Relaxed structures: P63mc MgTe(11-20) on Cmc21 Bi2GeO5(100)

1 cell of MgTe(11-20) on 2 of Bi2GeO5(100), with [0001] along [01-1]; the film is strained by +3.3% and −3.1% in the plane and +0.2% along its normal. The learned potential PET-MAD placed the film on the substrate, for up to three pairs of terminations. DFT then relaxed up to 6 Å on each side of the interface, with the rest of the substrate held and the rest of the film rigid, and the same atoms of each slab alone.

The interface (24 Bi, 12 Ge, 16 Mg, 60 O and 16 Te atoms), relaxed in r2SCAN+rVV10:
128
Lattice="5.356 5.4836 0 -5.356 5.4836 0 0 0 56" pbc="T T F"
O -3.546 4.865 7.576
O 1.809 4.865 7.576
O -0.868 6.119 7.578
O 4.488 6.119 7.578
Bi -0.03 4.469 8.465
Bi -2.708 6.511 8.47
Bi 2.648 6.511 8.47
Bi -0.03 9.953 8.465
O -1.944 5.014 9.955
O 3.412 5.013 9.955
O -4.623 5.96 9.957
O 0.733 5.96 9.957
O -1.409 2.351 10.789
O 1.27 3.139 10.787
O -1.409 7.835 10.789
O 1.269 8.623 10.787
Ge 0.226 1.696 11.076
Ge -2.452 3.795 11.075
Ge 2.904 3.795 11.075
Ge 0.226 7.179 11.076
O 0.362 1.156 12.723
O -2.316 4.335 12.721
O 3.04 4.335 12.721
O 0.362 6.64 12.723
Bi 0.017 4.258 13.721
Bi -2.661 6.71 13.721
Bi 2.695 6.71 13.721
Bi 0.017 9.741 13.721
O 1.461 2.69 15.021
O -1.217 2.794 15.021
O -3.895 5.431 14.991
O 1.461 5.431 14.991
O -1.217 5.536 14.991
O 4.139 5.536 14.991
O 1.461 8.173 15.021
O -1.217 8.278 15.021
Bi 0.017 1.516 16.291
Bi -2.661 3.968 16.291
Bi 2.695 3.968 16.291
Bi 0.017 6.999 16.291
O 0.452 3.678 17.404
O -2.226 7.29 17.404
O 3.13 7.29 17.404
O 0.452 9.161 17.404
Ge 0.166 4.457 18.924
O -1.546 4.992 18.924
O 3.81 4.992 18.924
O -4.224 5.975 18.924
O 1.132 5.975 18.924
Ge -2.512 6.511 18.924
Ge 2.844 6.511 18.924
Ge 0.166 9.94 18.924
O 0.452 3.678 20.444
O -2.226 7.29 20.444
O 3.13 7.29 20.444
O 0.452 9.161 20.444
Bi 0.017 1.516 21.557
Bi -2.661 3.968 21.557
Bi 2.695 3.968 21.557
Bi 0.017 6.999 21.557
O 1.461 2.69 22.827
O -1.217 2.794 22.827
O 1.461 8.173 22.827
O -1.217 8.278 22.827
O -3.895 5.431 22.856
O 1.461 5.431 22.856
O -1.217 5.536 22.856
O 4.139 5.536 22.856
Bi 0.017 4.258 24.126
Bi -2.661 6.71 24.126
Bi 2.695 6.71 24.126
Bi 0.017 9.741 24.126
O 0.461 0.975 25.166
O -2.282 4.466 25.201
O 3.07 4.494 25.158
O 0.47 6.495 25.321
Ge 0.146 1.709 26.702
O -1.57 2.142 26.667
Ge -2.453 3.693 26.747
Ge 2.8 3.824 26.73
O 1.109 3.216 26.801
Ge 0.186 7.287 26.831
O -1.512 7.866 26.853
O 1.174 8.773 26.974
O 0.547 0.781 28.109
O -1.802 4.459 28.141
O 2.939 4.866 28.113
O 0.283 6.482 28.36
Bi 0.852 4.694 29.408
Bi -2.279 6.191 29.361
Bi -0.306 10.257 29.394
O -3.75 5.025 30.352
Bi 2.998 7.655 30.5
O -0.881 5.217 30.639
O 1.616 6.079 30.806
O -0.729 0.776 30.86
Mg -4.412 5.93 32.039
Mg 0.011 6.34 32.047
Te -2.431 8.098 31.972
Te 1.868 8.626 32.929
Mg 2.874 3.945 34.474
Te 0.301 5.017 34.532
Te 4.937 5.876 34.547
Mg -1.484 2.913 34.834
Mg 0.198 6.607 36.838
Te -2.306 7.823 36.791
Mg -4.209 5.742 36.853
Te 2.158 8.633 36.979
Mg -1.528 2.984 39.15
Mg 2.937 3.893 39.149
Te 0.416 5.032 39.149
Te 4.918 5.907 39.149
Mg -4.206 5.726 41.431
Mg 0.26 6.635 41.43
Te -2.262 7.774 41.43
Te 2.24 8.648 41.43
Mg -1.528 2.984 43.712
Mg 2.937 3.893 43.711
Te 0.416 5.032 43.711
Te 4.918 5.907 43.711
Te -2.283 7.785 45.996
Te 2.24 8.625 45.99
Mg -4.243 5.709 46.062
Mg 0.24 6.591 46.062
Mg -0.964 2.928 47.728
Mg 2.89 4.47 47.728
Te -0.261 0.407 48.446
Te 0.381 5.182 48.438

The strained slab of P63mc MgTe(11-20) alone (16 Mg and 16 Te atoms), relaxed in r2SCAN+rVV10:
32
Lattice="5.356 5.4836 0 -5.356 5.4836 0 0 0 30.24" pbc="T T F"
Te -2.9 3.181 6.958
Te -2.262 7.959 6.97
Mg -3.592 5.702 7.701
Mg 0.25 7.255 7.696
Mg -1.503 3.001 9.331
Mg 2.954 3.902 9.337
Te -0.386 0.432 9.441
Te 0.434 5.098 9.439
Te -3.064 3.181 11.676
Mg -4.163 5.744 11.736
Mg 0.292 6.677 11.743
Te -2.246 7.813 11.681
Te -0.42 0.431 13.985
Mg -1.51 2.992 13.986
Mg 2.955 3.901 13.985
Te 0.433 5.04 13.985
Te -3.098 3.173 16.266
Mg -4.188 5.734 16.267
Mg 0.277 6.643 16.266
Te -2.245 7.782 16.266
Te -0.42 0.431 18.547
Mg -1.51 2.992 18.548
Mg 2.955 3.901 18.547
Te 0.433 5.04 18.547
Te -2.266 7.794 20.832
Te 2.257 8.633 20.826
Mg -4.226 5.717 20.898
Mg 0.257 6.599 20.898
Mg -0.947 2.936 22.564
Mg 2.907 4.478 22.564
Te -0.244 0.415 23.282
Te 0.398 5.19 23.274
